Relaxed structures: Pm-3m Fe4N(110) on I-42d ZnSiAs2(110)

2 cells of Fe4N(110) on 1 of ZnSiAs2(110), with [1-1-1] along [1-11]; the film is strained by +4.3% and +1.7% in the plane and −3.3% along its normal. The learned potential PET-MAD placed the film on the substrate, for up to three pairs of terminations. DFT then relaxed up to 6 Å on each side of the interface, with the rest of the substrate held and the rest of the film rigid, and the same atoms of each slab alone.

The interface (24 As, 40 Fe, 10 N, 12 Si and 12 Zn atoms), relaxed in r2SCAN+rVV10:
98
Lattice="6.734 0 0 -2.0907 6.4012 0 0 0 50.4" pbc="T T F"
As 1.37 3.942 7.674
As 5.725 0.596 7.978
Zn -0.705 3.013 8.473
Si 1.563 6.024 8.495
Zn 2.264 3.272 9.917
As 2.271 0.794 9.969
Si -2.055 6.389 10.005
As 4.592 4.024 10.11
Zn 3.385 0.008 12.027
As 5.685 0.818 11.963
Si 5.686 3.183 12.024
As 1.19 3.961 12.04
As 4.556 3.96 13.937
Zn 0 0 13.987
As 2.293 0.841 14.037
Si 2.322 3.201 13.987
As 1.248 4.041 15.914
Si 3.367 0 15.964
As 5.602 0.76 16.014
Zn -1.045 3.201 15.964
Si 0 0 17.941
As 2.235 0.76 17.891
Zn 2.322 3.201 17.941
As 4.615 4.041 17.991
Zn 3.367 0 19.918
As 5.66 0.841 19.868
Si -1.045 3.201 19.918
As 1.189 3.96 19.968
As 4.556 3.96 21.845
Zn 0 0 21.895
As 2.293 0.841 21.945
Si 2.322 3.201 21.895
As 1.248 4.041 23.822
Si 3.367 0 23.872
As 5.602 0.76 23.922
Zn -1.045 3.201 23.872
As 2.238 0.74 25.811
Zn 2.342 3.162 25.814
Si -2.087 6.399 25.833
As 4.588 4.054 25.887
As 5.674 0.909 27.722
Si -1.006 3.304 27.797
As 1.23 3.913 27.828
Zn 1.307 6.361 27.811
As 5.255 4.426 29.889
Zn 3.545 6.199 29.905
As 3.164 1.261 30.02
Si 1.43 2.931 29.994
Fe 1.018 0.815 31.17
Fe 3.243 3.897 31.207
Fe 0.633 5.441 31.316
Fe 5.194 2.417 31.376
N -0.24 1.387 32.429
Fe 0.952 3.006 32.463
N 2.072 4.616 32.459
Fe 3.216 6.225 32.486
Fe 3.117 1.381 32.566
Fe -1.329 4.598 32.551
Fe 0.895 0.513 33.693
Fe 3.198 3.704 33.712
Fe 5.44 2.1 33.812
Fe 0.993 5.286 33.812
Fe 0.936 2.886 35.027
N 4.274 2.903 35.038
N -0.144 6.108 35.042
Fe 3.262 6.083 35.032
Fe 3.14 1.282 35.068
Fe -1.288 4.491 35.071
Fe 0.837 0.482 36.323
Fe 5.365 2.082 36.323
Fe 3.158 3.682 36.323
Fe 0.952 5.283 36.323
N -0.266 1.282 37.618
Fe 3.101 1.282 37.618
Fe 0.895 2.882 37.618
Fe -1.312 4.482 37.618
N 2.055 4.482 37.618
Fe 3.216 6.083 37.618
Fe 0.837 0.482 38.913
Fe 5.365 2.082 38.913
Fe 3.158 3.682 38.913
Fe 0.952 5.283 38.913
Fe 3.101 1.282 40.208
Fe 0.895 2.882 40.208
N 4.262 2.882 40.208
Fe -1.312 4.482 40.208
N -0.151 6.083 40.208
Fe 3.216 6.083 40.208
Fe 0.837 0.482 41.503
Fe 5.365 2.082 41.503
Fe 3.158 3.682 41.503
Fe 0.952 5.283 41.503
N -0.266 1.282 42.798
Fe 3.101 1.282 42.798
Fe 0.895 2.882 42.798
Fe -1.312 4.482 42.798
N 2.055 4.482 42.798
Fe 3.216 6.083 42.798

The strained slab of Pm-3m Fe4N(110) alone (40 Fe and 10 N atoms), relaxed in r2SCAN+rVV10:
50
Lattice="6.734 0 0 -2.0907 6.4012 0 0 0 25.6" pbc="T T F"
Fe 1.082 0.471 7.179
Fe 5.282 2.311 7.179
Fe 3.404 3.671 7.179
Fe 0.87 5.511 7.179
N -0.185 1.391 8.211
N 2.136 4.591 8.211
Fe 3.182 1.391 8.306
Fe -1.23 4.591 8.306
Fe 0.976 2.991 8.387
Fe 3.298 6.192 8.387
Fe 0.9 0.604 9.602
Fe 5.464 2.178 9.601
Fe 3.221 3.804 9.602
Fe 1.052 5.378 9.601
Fe 3.182 1.391 10.875
Fe 0.976 2.991 10.892
N 4.343 2.991 10.864
Fe -1.23 4.591 10.875
N -0.07 6.192 10.864
Fe 3.297 6.192 10.892
Fe 0.918 0.591 12.152
Fe 5.446 2.191 12.152
Fe 3.24 3.791 12.152
Fe 1.034 5.392 12.152
N -0.185 1.391 13.448
Fe 3.182 1.391 13.448
Fe 0.976 2.991 13.448
Fe -1.23 4.591 13.448
N 2.137 4.591 13.448
Fe 3.297 6.192 13.448
Fe 0.918 0.591 14.743
Fe 5.446 2.191 14.743
Fe 3.24 3.791 14.743
Fe 1.034 5.392 14.743
Fe 3.182 1.391 16.038
Fe 0.976 2.991 16.038
N 4.343 2.991 16.038
Fe -1.23 4.591 16.038
N -0.07 6.192 16.038
Fe 3.297 6.192 16.038
Fe 0.918 0.591 17.333
Fe 5.446 2.191 17.333
Fe 3.24 3.791 17.333
Fe 1.034 5.392 17.333
N -0.185 1.391 18.628
Fe 3.182 1.391 18.628
Fe 0.976 2.991 18.628
Fe -1.23 4.591 18.628
N 2.137 4.591 18.628
Fe 3.297 6.192 18.628

The interface (24 As, 40 Fe, 10 N, 12 Si and 12 Zn atoms), relaxed in r2SCAN+rVV10:
98
Lattice="6.734 0 0 -2.0907 6.4012 0 0 0 50.4" pbc="T T F"
As 1.37 3.942 7.407
As 5.725 0.596 7.712
Zn -0.705 3.013 8.206
Si 1.563 6.024 8.229
As 2.271 0.794 9.703
Zn 2.264 3.272 9.651
Si -2.055 6.389 9.739
As 4.592 4.024 9.844
As 5.685 0.818 11.697
Zn 3.385 0.008 11.761
Si 5.686 3.183 11.758
As 1.19 3.961 11.774
Zn 0 0 13.72
Si 2.322 3.201 13.72
As 4.556 3.96 13.671
As 2.293 0.841 13.77
As 1.248 4.041 15.648
Si 3.367 0 15.697
As 5.602 0.76 15.747
Zn -1.045 3.201 15.697
As 2.235 0.76 17.625
Si 0 0 17.674
Zn 2.322 3.201 17.674
As 4.615 4.041 17.724
As 5.66 0.841 19.602
Zn 3.367 0 19.651
Si -1.045 3.201 19.651
As 1.189 3.96 19.701
Zn 0 0 21.628
Si 2.322 3.201 21.628
As 4.556 3.96 21.579
As 2.293 0.841 21.678
Si 3.367 0 23.605
Zn -1.045 3.201 23.605
As 1.248 4.041 23.556
As 5.602 0.76 23.655
Zn 2.356 3.136 25.486
Si -2.062 6.374 25.543
As 2.295 0.7 25.613
As 4.627 4.013 25.7
As 5.643 0.883 27.43
As 1.165 3.959 27.428
Si 5.623 3.331 27.789
Zn 1.248 6.364 27.918
As 2.725 2.784 28.935
As -1.546 6.141 28.948
Fe 4.56 4.011 29.893
Fe 2.216 0.853 30.142
Zn 0.229 2.33 30.089
Si 2.38 5.61 30.318
N 5.626 3.272 31.266
N 3.3 0.071 31.431
Fe 2.353 3.34 31.391
Fe 4.542 6.362 31.378
Fe 4.554 1.637 31.519
Fe 0.105 4.8 31.523
Fe 4.474 4.108 32.563
Fe 2.15 0.912 32.662
Fe -0.063 2.515 32.685
Fe 2.259 5.714 32.815
Fe 6.637 0.096 33.926
Fe 2.227 3.298 33.935
N 1.066 1.697 33.951
Fe 4.444 1.72 33.981
Fe 0.002 4.879 33.983
N 3.432 4.864 33.953
Fe 2.198 0.875 35.2
Fe 4.531 4.07 35.205
Fe -0.002 2.47 35.268
Fe 2.334 5.663 35.277
N 3.29 0.084 36.514
Fe 6.657 0.084 36.514
Fe 4.451 1.684 36.514
Fe 2.245 3.284 36.514
N 5.612 3.284 36.514
Fe 0.038 4.885 36.514
Fe 2.187 0.884 37.809
Fe -0.019 2.484 37.809
Fe 4.508 4.084 37.809
Fe 2.302 5.685 37.809
Fe 6.657 0.084 39.104
N 1.084 1.684 39.104
Fe 4.451 1.684 39.104
Fe 2.245 3.284 39.104
Fe 0.038 4.885 39.104
N 3.405 4.885 39.104
Fe 2.187 0.884 40.399
Fe -0.019 2.484 40.399
Fe 4.508 4.084 40.399
Fe 2.302 5.685 40.399
N 3.29 0.084 41.694
Fe 6.657 0.084 41.694
Fe 4.451 1.684 41.694
Fe 2.245 3.284 41.694
N 5.612 3.284 41.694
Fe 0.038 4.885 41.694
Fe 2.187 0.884 42.989
Fe 4.508 4.084 42.989

The strained slab of Pm-3m Fe4N(110) alone (40 Fe and 10 N atoms), relaxed in r2SCAN+rVV10:
50
Lattice="6.734 0 0 -2.0907 6.4012 0 0 0 26.88" pbc="T T F"
Fe 1.879 1.101 7.452
Fe 4.2 4.302 7.452
N 3.295 0.074 8.146
N 5.617 3.274 8.147
Fe 4.486 1.651 8.312
Fe 0.073 4.852 8.312
Fe 0.034 0.001 8.577
Fe 2.356 3.202 8.576
Fe 0.069 2.413 9.299
Fe 2.39 5.614 9.3
Fe 2.298 0.792 9.757
Fe 4.62 3.993 9.757
N 1.024 1.713 10.835
Fe 4.411 1.696 10.828
Fe -0.002 4.896 10.828
N 3.346 4.913 10.835
Fe 6.591 0.117 10.956
Fe 2.179 3.317 10.956
Fe -0.163 2.571 12.026
Fe 2.159 5.771 12.026
Fe 2.055 0.963 12.242
Fe 4.376 4.163 12.242
N 3.222 0.115 13.44
Fe 6.589 0.115 13.44
Fe 4.383 1.716 13.44
Fe 2.176 3.316 13.44
N 5.543 3.316 13.44
Fe -0.03 4.916 13.44
Fe 2.119 0.916 14.735
Fe -0.088 2.516 14.735
Fe 4.44 4.116 14.735
Fe 2.234 5.716 14.735
Fe 6.589 0.115 16.03
N 1.016 1.716 16.03
Fe 4.383 1.716 16.03
Fe 2.176 3.316 16.03
Fe -0.03 4.916 16.03
N 3.337 4.916 16.03
Fe 2.119 0.916 17.325
Fe -0.088 2.516 17.325
Fe 4.44 4.116 17.325
Fe 2.234 5.716 17.325
N 3.222 0.115 18.62
Fe 6.589 0.115 18.62
Fe 4.383 1.716 18.62
Fe 2.176 3.316 18.62
N 5.543 3.316 18.62
Fe -0.03 4.916 18.62
Fe 2.119 0.916 19.916
Fe 4.44 4.116 19.916

The interface (24 As, 40 Fe, 10 N, 12 Si and 12 Zn atoms), relaxed in r2SCAN+rVV10:
98
Lattice="6.734 0 0 -2.0907 6.4012 0 0 0 50.4" pbc="T T F"
As 1.37 3.942 7.442
As 5.725 0.596 7.747
Zn -0.705 3.013 8.241
Si 1.563 6.024 8.264
As 2.271 0.794 9.738
Zn 2.264 3.272 9.685
Si -2.055 6.389 9.774
As 4.592 4.024 9.879
As 5.685 0.818 11.731
Zn 3.385 0.008 11.796
Si 5.686 3.183 11.793
As 1.19 3.961 11.809
As 4.556 3.96 13.706
Zn 0 0 13.755
As 2.293 0.841 13.805
Si 2.322 3.201 13.755
Si 3.367 0 15.732
Zn -1.045 3.201 15.732
As 1.248 4.041 15.682
As 5.602 0.76 15.782
Si 0 0 17.709
As 2.235 0.76 17.659
Zn 2.322 3.201 17.709
As 4.615 4.041 17.759
As 5.66 0.841 19.636
Zn 3.367 0 19.686
Si -1.045 3.201 19.686
As 1.189 3.96 19.736
As 4.556 3.96 21.613
Zn 0 0 21.663
As 2.293 0.841 21.713
Si 2.322 3.201 21.663
Si 3.367 0 23.64
Zn -1.045 3.201 23.64
As 1.248 4.041 23.59
As 5.602 0.76 23.69
As 2.205 0.792 25.528
As 4.6 4.041 25.631
Si 4.624 6.4 25.636
Zn 2.304 3.233 25.684
Zn 1.3 6.361 27.442
Si -1.015 3.207 27.526
As 5.668 0.832 27.599
As 1.195 3.965 27.788
As 4.341 3.903 29.28
As 2.273 0.956 29.382
Zn 4.642 6.359 29.711
Si 1.745 3.462 30.105
N 0.494 4.409 30.995
N 4.858 1.238 31.132
Fe -0.92 2.899 31.168
Fe 1.521 6.21 31.177
Fe 3.677 4.448 31.44
Fe 1.42 1.379 31.456
Fe 6.022 0.401 32.316
Fe -0.61 5.23 32.329
Fe 3.753 2.028 32.466
Fe 1.471 3.712 32.573
Fe -0.662 2.799 33.715
N -1.691 6.008 33.704
Fe 1.679 6.017 33.728
Fe 1.521 1.21 33.842
N 2.687 2.824 33.775
Fe 3.872 4.431 33.818
Fe 6.036 0.404 35.011
Fe -0.559 5.189 34.999
Fe 3.828 2.009 35.05
Fe 1.658 3.587 35.102
Fe 1.583 1.2 36.322
N 4.95 1.2 36.322
Fe -0.623 2.8 36.322
N 0.538 4.4 36.322
Fe 3.905 4.4 36.322
Fe 1.699 6 36.322
Fe 6.053 0.399 37.617
Fe 3.847 2 37.617
Fe 1.641 3.6 37.617
Fe -0.565 5.2 37.617
Fe 1.583 1.2 38.912
Fe -0.623 2.8 38.912
N 2.744 2.8 38.912
Fe 3.905 4.4 38.912
N -1.668 6 38.912
Fe 1.699 6 38.912
Fe 6.053 0.399 40.207
Fe 3.847 2 40.207
Fe 1.641 3.6 40.207
Fe -0.565 5.2 40.207
Fe 1.583 1.2 41.502
N 4.95 1.2 41.502
Fe -0.623 2.8 41.502
N 0.538 4.4 41.502
Fe 3.905 4.4 41.502
Fe 1.699 6 41.502
Fe 6.053 0.399 42.797
Fe 3.847 2 42.797
Fe 1.641 3.6 42.797
Fe -0.565 5.2 42.797

The strained slab of Pm-3m Fe4N(110) alone (40 Fe and 10 N atoms), relaxed in r2SCAN+rVV10:
50
Lattice="6.734 0 0 -2.0907 6.4012 0 0 0 25.6" pbc="T T F"
N 4.825 1.328 6.933
N 0.413 4.529 6.933
Fe -0.732 2.917 7.019
Fe 1.59 6.117 7.019
Fe 1.474 1.317 7.357
Fe 3.795 4.518 7.357
Fe 5.938 0.521 8.197
Fe 3.725 2.126 8.22
Fe 1.526 3.721 8.197
Fe -0.687 5.327 8.22
Fe -0.759 2.937 9.514
Fe 1.563 6.138 9.514
N 2.613 2.933 9.559
N -1.799 6.134 9.559
Fe 1.446 1.337 9.659
Fe 3.768 4.537 9.659
Fe 5.911 0.54 10.851
Fe 3.708 2.139 10.872
Fe 1.499 3.741 10.851
Fe -0.704 5.339 10.872
Fe 1.451 1.334 12.152
N 4.818 1.334 12.152
Fe -0.755 2.934 12.152
N 0.406 4.535 12.152
Fe 3.773 4.535 12.152
Fe 1.567 6.135 12.152
Fe 5.921 0.534 13.448
Fe 3.715 2.134 13.448
Fe 1.509 3.735 13.448
Fe -0.697 5.335 13.448
Fe 1.451 1.334 14.743
Fe -0.755 2.934 14.743
N 2.612 2.934 14.743
Fe 3.773 4.535 14.743
N -1.8 6.135 14.743
Fe 1.567 6.135 14.743
Fe 5.921 0.534 16.038
Fe 3.715 2.134 16.038
Fe 1.509 3.735 16.038
Fe -0.697 5.335 16.038
Fe 1.451 1.334 17.333
N 4.818 1.334 17.333
Fe -0.755 2.934 17.333
N 0.406 4.535 17.333
Fe 3.773 4.535 17.333
Fe 1.567 6.135 17.333
Fe 5.921 0.534 18.628
Fe 3.715 2.134 18.628
Fe 1.509 3.735 18.628
Fe -0.697 5.335 18.628
